Relaxed structures: P63/mmc V2AlC(10-10) on C2/m CuAl(11-2)

3 cells of V2AlC(10-10) on 2 of CuAl(11-2), with [1-210] along [132]; the film is strained by −1.2% and −3.8% in the plane and +1.8% along its normal. The learned potential PET-MAD placed the film on the substrate, for up to three pairs of terminations. DFT then relaxed up to 6 Å on each side of the interface, with the rest of the substrate held and the rest of the film rigid, and the same atoms of each slab alone.

The interface (80 Al, 30 C, 50 Cu and 60 V atoms), relaxed in r2SCAN+rVV10:
220
Lattice="0.0101 8.5358 0 -12.6045 0 0 0 0 38.4" pbc="T T F"
Al -8.875 8.333 6.824
Al -2.573 8.333 6.824
Cu -9.406 5.82 6.938
Cu -3.103 5.82 6.938
Al -11.327 7.46 7.024
Al -5.025 7.46 7.024
Al -11.074 3.224 7.232
Al -4.771 3.224 7.232
Cu -8.746 2.219 7.331
Cu -2.444 2.219 7.331
Al -7.338 4.297 7.322
Al -1.036 4.297 7.322
Al -6.562 1.057 7.632
Al -0.26 1.057 7.632
Cu -7.28 6.798 7.797
Cu -0.977 6.798 7.797
Cu -11.571 5.372 8.289
Cu -5.269 5.372 8.289
Al -10.383 1.096 8.763
Al -4.081 1.096 8.763
Cu -9.459 4.152 8.872
Cu -3.157 4.152 8.872
Al -9.514 6.616 9.263
Al -3.212 6.616 9.263
Cu -8.121 0.145 9.406
Cu -1.819 0.145 9.406
Al -7.785 2.637 9.609
Al -1.483 2.637 9.609
Cu -7.291 5.143 9.794
Cu -0.989 5.143 9.794
Al -12.232 7.294 9.83
Al -5.93 7.294 9.83
Al -11.455 3.696 10.216
Al -5.153 3.696 10.216
Cu -12.284 1.233 10.315
Cu -5.982 1.233 10.315
Cu -10.216 8.354 10.896
Cu -3.913 8.354 10.896
Al -8.979 4.461 11.427
Al -2.677 4.461 11.427
Cu -8.178 6.976 11.384
Cu -1.876 6.976 11.384
Al -8.198 0.922 11.801
Al -1.896 0.922 11.801
Cu -6.839 3.048 11.925
Cu -0.537 3.048 11.925
Al -6.409 5.558 12.088
Al -0.107 5.558 12.088
Cu -12.281 8.068 12.251
Cu -5.978 8.068 12.251
Al -10.932 1.658 12.374
Al -4.63 1.658 12.374
Cu -10.937 4.144 12.791
Cu -4.635 4.144 12.791
Al -10.154 6.661 12.763
Al -3.852 6.661 12.763
Cu -2.641 2.742 13.309
Cu -8.913 2.8 13.358
Cu -0.553 1.292 13.838
Al -1.331 7.335 13.934
Al -7.74 7.351 13.955
Cu -7.068 1.35 14.106
Al -0.619 3.769 14.308
Cu -11.814 5.915 14.358
Al -6.913 3.827 14.492
Cu -5.583 5.893 14.496
Al -11.155 0.063 14.551
Cu -11.08 2.547 14.636
Al -5.224 8.448 14.621
Cu -4.727 2.37 14.914
Al -2.606 0.873 15.024
Al -3.399 4.491 14.957
Al -9.661 4.547 15.078
Cu -3.415 6.961 15.305
Cu -9.711 6.982 15.418
Cu -1.265 5.619 15.643
Al -9.099 1.873 15.769
Cu -7.748 5.774 16.068
Cu -7.73 8.46 16.222
Al -12.581 1.516 16.27
Cu -11.788 4.116 16.386
Al -12.085 6.944 16.5
Cu -4.155 0.426 16.797
Al -6.375 1.918 16.802
Cu -5.844 4.375 16.759
Al -5.801 6.963 16.787
Al -2.406 2.503 17.06
Cu -10.466 0.175 17.192
Cu -2.789 4.983 17.242
Cu -2.002 7.447 17.236
Cu -10.25 5.697 17.58
Al -8.353 4.191 17.911
Cu -8.573 1.632 18.189
Al -0.479 4.91 18.212
Al -8.593 7.394 18.218
Cu -0.182 2.364 18.456
Al -0.047 8.342 18.497
Al -4.407 1.877 18.693
Al -4.254 7.413 18.686
Al -4.455 4.624 18.755
V -6.456 0.296 19.155
Al -10.76 3.954 19.232
V -6.506 5.987 19.222
V -6.497 3.14 19.31
V -2.341 0.467 19.361
Cu -10.741 1.402 19.482
V -2.375 3.319 19.48
V -2.32 6.126 19.528
Cu -10.706 7.339 19.503
C -7.614 1.707 20.012
C -7.67 4.577 19.976
C -7.594 7.439 20.015
C -1.234 1.862 20.15
C -1.18 4.698 20.171
C -1.197 7.567 20.158
V -8.74 3.139 20.832
V -8.761 6.012 20.797
V -8.716 0.323 20.854
Al -4.453 0.372 20.991
V -0.14 0.427 21.016
V -0.112 3.24 20.976
V -0.105 6.11 20.976
Al -4.462 3.228 21.09
Al -4.465 6.056 21.056
V -6.542 1.771 21.784
V -6.577 4.625 21.763
V -6.552 7.462 21.753
Al -10.72 1.781 21.939
V -2.371 1.82 21.866
Al -10.722 4.637 21.911
V -2.351 4.663 21.878
Al -10.717 7.483 21.939
V -2.353 7.516 21.858
C -7.649 0.356 22.603
C -7.652 3.199 22.603
C -7.664 6.051 22.591
C -1.257 0.397 22.687
C -1.246 3.233 22.68
C -1.23 6.088 22.668
V -8.691 1.786 23.512
Al -4.468 1.79 23.488
V -8.697 4.631 23.5
Al -4.471 4.649 23.483
V -8.688 7.478 23.506
Al -4.463 7.495 23.474
V -0.184 1.814 23.552
V -0.175 4.652 23.551
V -0.177 7.503 23.554
V -6.529 0.37 24.319
V -2.399 0.378 24.346
V -6.525 3.219 24.323
V -2.397 3.226 24.35
V -6.528 6.066 24.315
V -2.391 6.072 24.341
Al -10.744 0.38 24.419
Al -10.739 3.222 24.417
Al -10.738 6.068 24.417
C -7.606 1.8 25.203
C -1.305 1.799 25.203
C -7.603 4.646 25.203
C -1.302 4.644 25.203
C -7.6 7.491 25.203
C -1.299 7.489 25.203
Al -4.456 0.38 25.99
Al -4.453 3.225 25.99
Al -4.449 6.07 25.99
V -8.698 0.376 26.072
V -0.218 0.376 26.071
V -8.694 3.222 26.072
V -0.215 3.222 26.071
V -8.691 6.067 26.072
V -0.211 6.067 26.071
V -6.48 1.799 26.846
V -2.432 1.798 26.846
V -6.477 4.644 26.846
V -2.429 4.643 26.846
V -6.473 7.489 26.846
V -2.426 7.489 26.846
Al -10.755 1.802 26.934
Al -10.751 4.647 26.934
Al -10.748 7.492 26.934
C -7.542 0.377 27.723
C -1.374 0.376 27.723
C -7.539 3.223 27.723
C -1.37 3.221 27.723
C -7.535 6.068 27.723
C -1.367 6.066 27.723
Al -4.454 1.802 28.447
Al -4.451 4.647 28.447
Al -4.447 7.492 28.447
V -8.642 1.8 28.605
V -0.269 1.798 28.601
V -8.639 4.645 28.605
V -0.266 4.643 28.601
V -8.635 7.49 28.605
V -0.263 7.489 28.601
Al -10.755 0.381 29.39
V -6.417 0.374 29.369
V -2.497 0.377 29.372
Al -10.752 3.226 29.39
V -6.414 3.219 29.369
V -2.493 3.222 29.372
Al -10.749 6.071 29.39
V -6.411 6.064 29.369
V -2.49 6.067 29.372
C -7.383 1.799 30.341
C -1.522 1.8 30.34
C -7.38 4.644 30.341
C -1.519 4.645 30.34
C -7.377 7.489 30.341
C -1.516 7.49 30.34
V -8.602 0.377 30.896
V -0.311 0.376 30.895
V -8.599 3.222 30.896
V -0.307 3.221 30.895
V -8.595 6.067 30.896
V -0.304 6.067 30.895
Al -10.758 1.803 31.729
Al -10.754 4.648 31.729
Al -10.751 7.494 31.729

The strained slab of P63/mmc V2AlC(10-10) alone (30 Al, 30 C and 60 V atoms), relaxed in r2SCAN+rVV10:
120
Lattice="0.0101 8.5358 0 -12.6045 0 0 0 0 26.88" pbc="T T F"
Al -4.527 1.895 6.736
Al -4.523 4.74 6.736
Al -4.52 7.585 6.736
V -6.603 0.472 7.69
V -2.453 0.472 7.69
V -6.6 3.317 7.69
V -2.45 3.317 7.69
V -6.596 6.162 7.69
V -2.447 6.162 7.69
C -7.826 1.895 8.25
C -1.227 1.894 8.25
C -7.823 4.74 8.25
C -1.223 4.739 8.25
C -7.82 7.585 8.25
C -1.22 7.584 8.25
V -8.796 0.472 9.221
Al -4.528 0.472 9.248
V -0.261 0.47 9.221
V -8.793 3.318 9.221
Al -4.525 3.317 9.248
V -0.258 3.316 9.221
V -8.789 6.163 9.221
Al -4.521 6.162 9.248
V -0.254 6.161 9.221
V -6.637 1.894 10.042
V -2.417 1.894 10.041
V -6.633 4.739 10.042
V -2.414 4.739 10.042
V -6.63 7.584 10.042
V -2.41 7.585 10.042
Al -10.829 1.895 10.084
Al -10.826 4.74 10.084
Al -10.822 7.585 10.084
C -7.732 0.472 10.905
C -1.325 0.471 10.905
C -7.728 3.317 10.905
C -1.322 3.316 10.905
C -7.725 6.162 10.905
C -1.319 6.162 10.905
Al -4.527 1.894 11.688
Al -4.523 4.74 11.688
Al -4.52 7.585 11.688
V -8.794 1.895 11.779
V -0.26 1.893 11.779
V -8.79 4.74 11.779
V -0.257 4.738 11.779
V -8.787 7.585 11.779
V -0.254 7.584 11.779
Al -10.831 0.472 12.642
V -6.596 0.471 12.559
V -2.461 0.471 12.558
Al -10.828 3.317 12.642
V -6.593 3.317 12.559
V -2.458 3.316 12.558
Al -10.824 6.162 12.642
V -6.59 6.162 12.559
V -2.454 6.162 12.558
C -7.678 1.895 13.441
C -1.376 1.893 13.442
C -7.674 4.74 13.441
C -1.373 4.738 13.442
C -7.671 7.585 13.441
C -1.37 7.584 13.442
Al -4.527 0.474 14.228
Al -4.524 3.32 14.228
Al -4.52 6.165 14.228
V -8.769 0.471 14.311
V -0.289 0.471 14.31
V -8.766 3.316 14.311
V -0.286 3.316 14.31
V -8.762 6.162 14.311
V -0.283 6.162 14.31
V -6.551 1.893 15.085
V -2.504 1.893 15.085
V -6.548 4.739 15.085
V -2.5 4.738 15.085
V -6.545 7.584 15.085
V -2.497 7.583 15.085
Al -10.826 1.896 15.173
Al -10.823 4.741 15.173
Al -10.819 7.587 15.173
C -7.613 0.472 15.961
C -1.445 0.47 15.962
C -7.61 3.317 15.961
C -1.442 3.316 15.962
C -7.606 6.162 15.961
C -1.438 6.161 15.962
Al -4.525 1.896 16.686
Al -4.522 4.741 16.686
Al -4.519 7.587 16.686
V -8.713 1.895 16.844
V -0.341 1.893 16.84
V -8.71 4.74 16.844
V -0.337 4.738 16.84
V -8.707 7.585 16.844
V -0.334 7.583 16.84
Al -10.827 0.475 17.629
V -6.489 0.469 17.608
V -2.568 0.471 17.61
Al -10.823 3.321 17.629
V -6.485 3.314 17.608
V -2.565 3.317 17.61
Al -10.82 6.166 17.629
V -6.482 6.159 17.608
V -2.561 6.162 17.61
C -7.455 1.893 18.58
C -1.593 1.895 18.579
C -7.451 4.738 18.58
C -1.59 4.74 18.579
C -7.448 7.584 18.58
C -1.587 7.585 18.579
V -8.673 0.471 19.135
V -0.382 0.471 19.134
V -8.67 3.317 19.135
V -0.379 3.316 19.134
V -8.667 6.162 19.135
V -0.375 6.161 19.134
Al -10.829 1.898 19.968
Al -10.825 4.743 19.968
Al -10.822 7.588 19.968

The interface (80 Al, 30 C, 50 Cu and 60 V atoms), relaxed in r2SCAN+rVV10:
220
Lattice="0.0101 8.5358 0 -12.6045 0 0 0 0 38.4" pbc="T T F"
Cu -6.445 2.553 6.53
Cu -0.143 2.553 6.53
Cu -10.775 1.187 6.914
Cu -4.473 1.187 6.914
Al -10.684 3.657 7.069
Al -4.382 3.657 7.069
Al -11.356 7.318 7.217
Al -5.054 7.318 7.217
Al -8.885 8.312 7.274
Al -2.582 8.312 7.274
Cu -9.426 5.827 7.359
Cu -3.124 5.827 7.359
Cu -8.611 2.217 7.624
Cu -2.309 2.217 7.624
Al -7.396 4.437 7.632
Al -1.094 4.437 7.632
Al -6.503 0.803 8.181
Al -0.201 0.803 8.181
Cu -7.279 6.84 8.209
Cu -0.977 6.84 8.209
Cu -11.571 5.375 8.694
Cu -5.268 5.375 8.694
Cu -9.499 4.062 9.275
Cu -3.197 4.062 9.275
Al -10.249 1.536 9.364
Al -3.946 1.536 9.364
Al -9.521 6.561 9.692
Al -3.219 6.561 9.692
Cu -8.156 0.136 9.839
Cu -1.854 0.136 9.839
Al -7.698 2.659 9.934
Al -1.395 2.659 9.934
Cu -7.303 5.136 10.152
Cu -1.001 5.136 10.152
Al -12.227 7.273 10.242
Al -5.925 7.273 10.242
Al -11.468 3.747 10.644
Al -5.166 3.747 10.644
Cu -12.271 1.229 10.715
Cu -5.969 1.229 10.715
Cu -10.216 8.36 11.258
Cu -3.914 8.36 11.258
Al -8.966 4.455 11.809
Al -2.664 4.455 11.809
Cu -8.183 6.973 11.782
Cu -1.881 6.973 11.782
Al -8.198 0.922 12.198
Al -1.896 0.922 12.198
Cu -6.839 3.048 12.322
Cu -0.537 3.048 12.322
Al -6.409 5.558 12.485
Al -0.107 5.558 12.485
Cu -12.281 8.068 12.648
Cu -5.978 8.068 12.648
Al -10.932 1.658 12.771
Al -4.63 1.658 12.771
Al -3.903 6.623 13.078
Cu -10.923 4.142 13.225
Cu -4.665 4.112 13.166
Al -10.13 6.653 13.207
Cu -2.599 2.77 13.673
Cu -8.914 2.739 13.787
Cu -0.492 1.334 14.28
Al -1.283 7.353 14.278
Cu -6.963 1.34 14.362
Al -7.658 7.341 14.411
Al -0.528 3.793 14.734
Al -6.901 3.798 14.842
Cu -11.766 5.944 14.875
Cu -5.542 5.875 14.929
Al -5.172 8.455 14.905
Al -11.337 8.447 15.11
Cu -10.991 2.408 15.234
Cu -4.739 2.435 15.243
Al -3.327 4.549 15.168
Al -2.639 0.998 15.336
Al -9.642 4.479 15.431
Cu -3.325 7.067 15.393
Cu -9.603 7.017 15.827
Al -8.845 1.048 15.875
Cu -1.233 5.707 16.162
Cu -7.673 5.617 16.412
Cu -11.911 4.207 16.892
Al -12.574 1.476 17.017
Cu -4.223 0.187 17.065
Al -6.253 1.675 17.097
Cu -5.677 4.21 17.099
Al -5.846 6.978 17.168
Cu -3.588 5.67 17.258
Al -1.833 3.79 17.393
Al -1.921 7.623 17.369
Al -11.956 6.745 17.494
Cu -10.435 0.144 17.595
Cu -2.194 1.461 17.64
Cu -9.89 5.451 17.735
Al -10.328 2.607 17.877
Al -8.008 4.004 18.279
Al -8.4 7.303 18.429
Cu -8.313 1.353 18.463
Al -4.067 1.498 19.047
Al -4.01 4.164 18.981
Al -3.972 7.18 19.089
V -6.185 0.012 19.445
V -6.132 5.7 19.493
V -1.802 5.721 19.52
V -6.174 2.82 19.587
V -1.872 0.058 19.745
V -1.855 2.839 19.751
Al -10.584 4.43 19.756
C -7.346 1.42 20.295
C -7.304 4.277 20.255
C -0.691 4.298 20.311
C -7.317 7.113 20.259
C -0.676 7.141 20.324
C -0.662 1.445 20.389
V -8.404 2.871 21.145
V -8.4 5.686 21.091
V -8.357 0.005 21.165
V -12.344 0.013 21.299
Al -4.082 0.046 21.32
V -12.291 2.885 21.27
Al -4.065 2.869 21.343
V -12.347 5.72 21.28
Al -4.04 5.676 21.26
V -6.177 1.44 22.032
V -6.188 4.288 22.006
V -1.929 4.294 22.043
V -6.176 7.117 21.987
V -1.951 7.135 22.049
Al -10.337 1.406 22.148
V -1.941 1.451 22.086
Al -10.334 7.149 22.134
Al -10.333 4.293 22.284
C -7.272 5.707 22.846
C -7.264 0.01 22.861
C -0.868 0.013 22.937
C -7.274 2.865 22.86
C -0.838 2.876 22.921
C -0.853 5.715 22.92
Al -4.068 1.442 23.734
Al -4.062 4.298 23.71
Al -4.064 7.126 23.705
V -12.392 1.443 23.809
V -8.306 1.44 23.776
V -12.398 4.295 23.811
V -8.297 4.291 23.778
V -12.39 7.132 23.807
V -8.3 7.125 23.767
V -6.134 0.016 24.557
V -2.001 0.019 24.577
V -6.129 2.866 24.564
V -1.993 2.869 24.574
V -6.126 5.711 24.563
V -1.992 5.712 24.577
Al -10.353 0.017 24.653
Al -10.35 2.856 24.674
Al -10.348 5.722 24.675
C -7.211 1.443 25.453
C -0.91 1.442 25.453
C -7.208 4.289 25.453
C -0.906 4.287 25.453
C -7.204 7.134 25.453
C -0.903 7.132 25.453
Al -4.061 0.023 26.239
Al -4.057 2.868 26.239
Al -4.054 5.713 26.239
V -12.427 0.019 26.321
V -8.302 0.019 26.322
V -12.424 2.865 26.321
V -8.299 2.865 26.322
V -12.421 5.71 26.321
V -8.296 5.71 26.322
V -6.085 1.442 27.096
V -2.037 1.441 27.097
V -6.081 4.287 27.096
V -2.034 4.287 27.097
V -6.078 7.132 27.096
V -2.03 7.132 27.097
Al -10.359 1.445 27.184
Al -10.356 4.29 27.184
Al -10.353 7.135 27.184
C -7.146 0.021 27.973
C -0.978 0.019 27.973
C -7.143 2.866 27.973
C -0.975 2.864 27.973
C -7.14 5.711 27.973
C -0.972 5.71 27.973
Al -4.059 1.445 28.697
Al -4.055 4.29 28.697
Al -4.052 7.135 28.697
V -12.478 1.441 28.851
V -8.247 1.443 28.855
V -12.475 4.287 28.851
V -8.243 4.288 28.855
V -12.472 7.132 28.851
V -8.24 7.134 28.855
Al -10.36 0.024 29.64
V -6.022 0.017 29.619
V -2.101 0.02 29.622
Al -10.357 2.869 29.64
V -6.019 2.862 29.619
V -2.098 2.865 29.622
Al -10.353 5.714 29.64
V -6.015 5.708 29.619
V -2.095 5.71 29.622
C -6.988 1.442 30.591
C -1.127 1.443 30.59
C -6.984 4.287 30.591
C -1.123 4.288 30.59
C -6.981 7.132 30.591
C -1.12 7.134 30.59
V -12.52 0.019 31.145
V -8.207 0.02 31.146
V -12.516 2.865 31.145
V -8.203 2.865 31.146
V -12.513 5.71 31.145
V -8.2 5.71 31.146
Al -10.362 1.446 31.979
Al -10.359 4.292 31.979
Al -10.355 7.137 31.979

The interface (80 Al, 30 C, 50 Cu and 60 V atoms), relaxed in r2SCAN+rVV10:
220
Lattice="0.0101 8.5358 0 -12.6045 0 0 0 0 38.4" pbc="T T F"
Cu -10.741 1.138 6.651
Cu -4.439 1.138 6.651
Al -10.896 3.488 7.03
Al -4.593 3.488 7.03
Al -11.347 7.365 6.986
Al -5.045 7.365 6.986
Al -8.84 8.29 6.983
Al -2.538 8.29 6.983
Cu -9.396 5.741 7.087
Cu -3.094 5.741 7.087
Cu -8.658 2.247 7.362
Cu -2.356 2.247 7.362
Al -7.312 4.324 7.438
Al -1.01 4.324 7.438
Al -6.521 1.038 7.783
Al -0.219 1.038 7.783
Cu -7.27 6.806 7.926
Cu -0.968 6.806 7.926
Cu -11.564 5.389 8.398
Cu -5.262 5.389 8.398
Cu -9.486 4.082 9.033
Cu -3.184 4.082 9.033
Al -10.244 1.5 9.122
Al -3.941 1.5 9.122
Al -9.501 6.582 9.39
Al -3.199 6.582 9.39
Cu -8.116 0.141 9.528
Cu -1.814 0.141 9.528
Al -7.719 2.647 9.69
Al -1.416 2.647 9.69
Cu -7.295 5.143 9.9
Cu -0.993 5.143 9.9
Al -12.22 7.286 9.949
Al -5.918 7.286 9.949
Cu -12.274 1.224 10.437
Cu -5.972 1.224 10.437
Al -11.478 3.74 10.353
Al -5.176 3.74 10.353
Cu -10.212 8.35 10.983
Cu -3.909 8.35 10.983
Al -8.966 4.455 11.533
Al -2.664 4.455 11.533
Cu -8.173 6.975 11.505
Cu -1.871 6.975 11.505
Al -8.198 0.922 11.922
Al -1.896 0.922 11.922
Cu -6.839 3.048 12.046
Cu -0.537 3.048 12.046
Al -6.409 5.558 12.209
Al -0.107 5.558 12.209
Cu -12.281 8.068 12.372
Cu -5.978 8.068 12.372
Al -10.932 1.658 12.495
Al -4.63 1.658 12.495
Cu -10.937 4.144 12.912
Cu -4.635 4.144 12.912
Al -10.154 6.661 12.884
Al -3.852 6.661 12.884
Cu -8.9 2.74 13.423
Cu -2.591 2.776 13.473
Cu -6.819 1.321 13.983
Al -7.609 7.353 14.024
Al -1.395 7.302 14.108
Cu -0.71 1.314 14.171
Al -6.848 3.821 14.432
Al -0.63 3.835 14.586
Cu -11.829 5.856 14.639
Cu -5.451 5.982 14.555
Al -11.514 8.426 14.739
Cu -11.126 2.445 14.811
Cu -4.674 2.491 14.803
Al -4.977 8.472 14.782
Al -9.529 4.578 14.872
Al -3.292 4.551 15.137
Al -8.902 0.984 15.175
Cu -9.636 7.045 15.294
Al -2.682 1.411 15.663
Cu -3.313 7.022 15.657
Cu -7.471 5.711 15.897
Cu -1.33 5.641 16.241
Al -6.203 1.69 16.435
Cu -5.443 4.248 16.46
Cu -1.216 8.215 16.513
Cu -10.461 0.221 16.937
Al -12.568 1.751 16.881
Al -10.057 2.809 16.9
Cu -12.012 4.238 17.015
Al -11.884 6.769 17.002
Cu -9.659 5.421 17.12
Al -5.511 6.742 17.16
Al -8.13 7.527 17.268
Cu -4.103 0.258 17.353
Al -7.646 3.857 17.444
Cu -8.264 1.398 17.538
Cu -3.567 5.287 17.596
Al -4.105 2.801 18.031
Al -1.671 3.995 18.22
Cu -2 1.363 18.339
Al -2.284 7.157 18.53
Cu -5.884 1.25 18.727
Al -10.171 7.073 18.956
Al -10.22 1.303 19.071
Al -10.205 4.203 19.074
V -12.425 8.451 19.231
V -12.339 2.741 19.42
V -12.329 5.619 19.421
V -8.022 5.633 19.489
V -8.108 2.756 19.679
V -8.066 8.439 19.662
C -0.918 1.331 20.145
C -0.904 4.178 20.148
C -0.901 7.031 20.13
C -6.871 4.191 20.21
C -6.853 7.02 20.247
C -6.919 1.336 20.334
V -1.945 5.602 21.02
V -1.932 8.461 21.041
V -1.936 2.753 21.051
V -5.901 2.781 21.171
Al -10.226 5.635 21.232
V -5.92 5.593 21.168
V -5.899 8.43 21.202
Al -10.252 2.76 21.29
Al -10.245 8.431 21.259
V -12.35 1.329 21.898
V -12.353 4.19 21.889
V -12.365 7.028 21.872
V -8.127 1.336 22.007
Al -3.911 1.337 22.014
V -8.114 4.197 21.962
Al -3.904 4.187 22.014
V -8.107 7.02 21.971
Al -3.901 7.019 22.008
C -0.827 2.759 22.748
C -0.839 5.608 22.74
C -0.835 8.452 22.741
C -7.021 2.766 22.821
C -7.016 5.606 22.827
C -7.016 8.445 22.834
Al -10.25 1.332 23.644
Al -10.239 4.193 23.626
Al -10.239 7.026 23.627
V -5.955 1.339 23.703
V -1.878 1.339 23.657
V -5.953 4.182 23.695
V -1.875 4.184 23.653
V -5.948 7.024 23.702
V -1.873 7.029 23.653
V -12.306 2.762 24.449
V -12.307 5.607 24.446
V -12.304 8.448 24.447
V -8.168 2.762 24.468
Al -3.916 2.76 24.538
V -8.16 5.605 24.469
Al -3.913 5.604 24.538
V -8.162 8.45 24.47
Al -3.91 8.452 24.536
C -7.083 1.337 25.34
C -0.78 1.339 25.34
C -7.08 4.183 25.34
C -0.777 4.184 25.34
C -7.077 7.028 25.34
C -0.773 7.029 25.34
Al -10.231 2.763 26.127
Al -10.227 5.609 26.127
Al -10.224 8.454 26.127
V -5.993 2.76 26.209
V -1.868 2.76 26.21
V -5.99 5.606 26.209
V -1.865 5.606 26.21
V -5.986 8.451 26.209
V -1.861 8.451 26.21
V -12.258 1.337 26.983
V -8.21 1.337 26.984
V -12.255 4.183 26.983
V -8.207 4.182 26.984
V -12.252 7.028 26.983
V -8.204 7.027 26.984
Al -3.928 1.34 27.072
Al -3.925 4.186 27.072
Al -3.922 7.031 27.072
C -7.149 2.76 27.861
C -0.712 2.761 27.86
C -7.145 5.605 27.861
C -0.709 5.607 27.86
C -7.142 8.45 27.861
C -0.706 8.452 27.86
Al -10.232 1.34 28.584
Al -10.229 4.186 28.584
Al -10.226 7.031 28.584
V -6.047 1.337 28.738
V -1.816 1.339 28.743
V -6.044 4.182 28.738
V -1.812 4.184 28.743
V -6.041 7.027 28.738
V -1.809 7.029 28.743
V -12.192 2.758 29.507
V -8.272 2.761 29.509
Al -3.926 2.765 29.527
V -12.189 5.603 29.507
V -8.268 5.606 29.509
Al -3.922 5.61 29.527
V -12.186 8.448 29.507
V -8.265 8.451 29.509
Al -3.919 8.455 29.527
C -7.3 1.339 30.478
C -0.557 1.337 30.479
C -7.297 4.184 30.478
C -0.554 4.183 30.479
C -7.294 7.029 30.478
C -0.55 7.028 30.479
V -6.085 2.76 31.033
V -1.772 2.761 31.034
V -6.082 5.605 31.033
V -1.769 5.606 31.034
V -6.079 8.451 31.033
V -1.766 8.451 31.034
Al -3.931 1.342 31.866
Al -3.928 4.187 31.866
Al -3.925 7.032 31.866
